Relaxed structures: Fm-3m K2Te(111) on Fm-3m Rb2Se(111)

1 cell of K2Te(111) on 1 of Rb2Se(111), with [01-1] along [10-1]; the film is strained by −1.7% and −1.7% in the plane and +1.4% along its normal. The learned potential PET-MAD placed the film on the substrate, for up to three pairs of terminations. DFT then relaxed up to 6 Å on each side of the interface, with the rest of the substrate held and the rest of the film rigid, and the same atoms of each slab alone.

The interface (8 K, 8 Rb, 4 Se and 4 Te atoms), relaxed in r2SCAN+rVV10:
24
Lattice="5.6517 0 0 -2.8258 4.8945 0 0 0 50.4" pbc="T T F"
Rb -0.002 3.27 7.641
Se -0.003 0.01 8.813
Rb 2.827 1.638 10.019
Rb 0 0 12.315
Se 2.826 1.632 13.469
Rb 0 3.263 14.622
Rb 2.826 1.632 16.93
Se 0 3.263 18.083
Rb 0 0 19.237
Rb 0.008 3.263 21.539
Se 2.829 4.883 22.689
Rb 2.832 1.614 23.747
K 2.821 4.892 26.056
Te 2.824 1.616 27.329
K 0.008 3.25 28.525
K 2.849 1.613 30.838
Te 0.023 3.244 32.053
K -2.802 4.876 33.267
K 0.023 3.244 35.6
Te -2.803 4.876 36.815
K 2.849 1.613 38.029
K -2.806 4.888 40.35
Te 2.849 1.614 41.597
K 0.021 3.245 42.759

The strained slab of Fm-3m K2Te(111) alone (8 K and 4 Te atoms), relaxed in r2SCAN+rVV10:
12
Lattice="5.6517 0 0 -2.8258 4.8945 0 0 0 30.24" pbc="T T F"
K 0.014 0.005 6.805
Te 2.838 1.641 7.96
K 0.015 3.274 9.209
K 2.849 1.613 11.514
Te 0.023 3.244 12.729
K -2.802 4.876 13.943
K 0.023 3.244 16.276
Te -2.803 4.876 17.491
K 2.849 1.613 18.705
K -2.806 4.888 21.026
Te 2.849 1.614 22.273
K 0.021 3.245 23.435
